Relaxed structures from a DFT study of CoCp2 adsorbed on bare Co(0001)

They can include metastable forms and reference structures, such as a clean host or a free molecule. Learned potentials proposed many of the starting structures, and made any amorphous part.

A slab (C10Co65H10, net moment 105.2 μB), relaxed in vdW-DF2 with the first 32 atoms held:
85
Lattice="10.2031 0 0 -5.1016 8.8362 0 0 0 27.9585" pbc="T T F"
Co 0 1.472 5.178
Co 2.55 1.472 5.178
Co 5.102 1.472 5.178
Co 7.652 1.472 5.178
Co -1.276 3.681 5.178
Co 1.276 3.681 5.178
Co 3.826 3.681 5.178
Co 6.377 3.681 5.178
Co -2.55 5.891 5.178
Co 0 5.891 5.178
Co 2.55 5.891 5.178
Co 5.102 5.891 5.178
Co -3.826 8.1 5.178
Co -1.276 8.1 5.178
Co 1.276 8.1 5.178
Co 3.826 8.1 5.178
Co 1.276 0.736 7.249
Co 3.826 0.736 7.249
Co 6.377 0.736 7.249
Co 8.928 0.736 7.249
Co 0 2.945 7.249
Co 2.55 2.945 7.249
Co 5.102 2.945 7.249
Co 7.652 2.945 7.249
Co -1.276 5.155 7.249
Co 1.276 5.155 7.249
Co 3.826 5.155 7.249
Co 6.377 5.155 7.249
Co -2.55 7.363 7.249
Co 0 7.363 7.249
Co 2.55 7.363 7.249
Co 5.102 7.363 7.249
Co 0.005 1.46 9.348
Co 5.11 1.466 9.344
Co 7.66 1.456 9.335
Co 3.829 3.675 9.347
Co -3.835 8.1 9.347
Co -1.265 8.101 9.325
Co 1.283 8.088 9.332
Co 2.548 1.465 9.352
Co -1.27 3.697 9.351
Co 1.293 3.701 9.364
Co 6.375 3.695 9.358
Co -2.544 5.864 9.389
Co 0.008 5.854 9.402
Co 2.54 5.869 9.361
Co 5.122 5.876 9.375
Co 3.831 8.083 9.355
Co 6.373 0.723 11.33
Co -0.011 2.934 11.281
Co 7.653 2.876 11.285
Co 5.117 2.951 11.332
Co 3.841 5.151 11.338
Co 2.543 7.347 11.325
Co -2.537 7.392 11.278
Co -0.008 7.395 11.3
Co 1.28 0.74 11.427
Co 3.837 0.745 11.377
Co 8.926 0.72 11.378
Co 2.566 2.94 11.365
Co 5.1 7.347 11.376
Co -1.306 5.15 11.527
Co 1.266 5.144 11.534
Co 6.419 5.151 11.524
H 2.572 1.469 12.388
H 5.095 8.825 12.362
C -2.804 5.147 13.322
C 0.861 5.147 13.452
H 7.499 2.965 13.915
H -2.715 7.327 13.931
H 0.722 2.967 14.03
H 0.726 7.324 14.031
C 7.472 4 14.226
C -2.736 6.29 14.233
C 0.724 4.001 14.344
C 0.727 6.291 14.345
Co -1.015 5.146 14.648
C 7.461 4.425 15.593
C -2.745 5.855 15.597
C 0.637 4.429 15.708
C 0.638 5.86 15.71
H 7.478 3.783 16.46
H -2.73 6.492 16.468
H 0.562 3.789 16.574
H 0.563 6.499 16.576
